Relaxed surfaces of CmN (Fm-3m)

Miller indices refer to the conventional cell with roughly a = 5.0 Å. A slab's termination, or an adsorbate's site, needn't be the most stable one. Unless it was free, the lattice is the bulk crystal's, which may come from another functional.

A (100) slab (Cm4N4, net moment 28 μB), relaxed in RPBE:
8
Lattice="3.5899 0 0 0 3.5899 0 0 0 22.8554" pbc="T T F"
Cm 1.795 1.795 7.678
N 0 0 7.793
N 1.795 1.795 10.051
Cm 0 0 10.15
Cm 1.795 1.795 12.705
N 0 0 12.805
N 1.795 1.795 15.062
Cm 0 0 15.177

A (100) slab with H added as an adsorbate (Cm16HN16, net moment 112.2 μB), relaxed in RPBE with the first 16 atoms held:
33
Lattice="7.1799 0 0 0 7.1799 0 0 0 22.8554" pbc="T T F"
Cm 1.795 1.795 6.428
Cm 5.385 1.795 6.428
Cm 1.795 5.385 6.428
Cm 5.385 5.385 6.428
N 0 0 6.543
N 3.59 0 6.543
N 0 3.59 6.543
N 3.59 3.59 6.543
N 1.795 1.795 8.801
N 5.385 1.795 8.801
N 1.795 5.385 8.801
N 5.385 5.385 8.801
Cm 0 0 8.9
Cm 3.59 0 8.9
Cm 0 3.59 8.9
Cm 3.59 3.59 8.9
Cm 1.795 1.795 11.434
Cm 5.385 5.385 11.394
Cm 5.385 1.795 11.453
Cm 1.795 5.385 11.453
N 0.01 0.01 11.586
N 3.58 0.01 11.586
N 0.01 3.58 11.586
N 3.58 3.58 11.586
N 5.384 1.794 13.829
N 1.794 5.384 13.829
N 5.385 5.385 13.829
Cm 3.639 3.639 13.907
Cm 7.131 3.639 13.907
Cm 3.639 7.131 13.907
Cm 7.131 7.131 13.907
N 1.794 1.794 14.014
H 1.795 1.795 15.058

A (100) slab with N added as an adsorbate (Cm16N17, net moment 110.9 μB), relaxed in RPBE with the first 16 atoms held:
33
Lattice="7.1799 0 0 0 7.1799 0 0 0 22.8554" pbc="T T F"
Cm 1.795 1.795 6.428
Cm 5.385 1.795 6.428
Cm 1.795 5.385 6.428
Cm 5.385 5.385 6.428
N 0 0 6.543
N 3.59 0 6.543
N 0 3.59 6.543
N 3.59 3.59 6.543
N 1.795 1.795 8.801
N 5.385 1.795 8.801
N 1.795 5.385 8.801
N 5.385 5.385 8.801
Cm 0 0 8.9
Cm 3.59 0 8.9
Cm 0 3.59 8.9
Cm 3.59 3.59 8.9
Cm 1.795 1.795 11.411
Cm 5.385 1.795 11.482
N 3.6 3.6 11.544
N 7.169 3.6 11.544
Cm 1.795 5.385 11.482
Cm 5.385 5.385 11.475
N 3.601 7.169 11.545
N 7.169 7.169 11.545
N 1.795 1.795 13.636
N 5.385 1.797 13.835
N 1.795 5.387 13.835
N 5.385 5.385 13.882
Cm 3.6 3.599 13.974
Cm 7.17 3.599 13.974
Cm 3.599 7.169 13.974
Cm 7.171 7.169 13.974
N 1.795 1.796 14.967
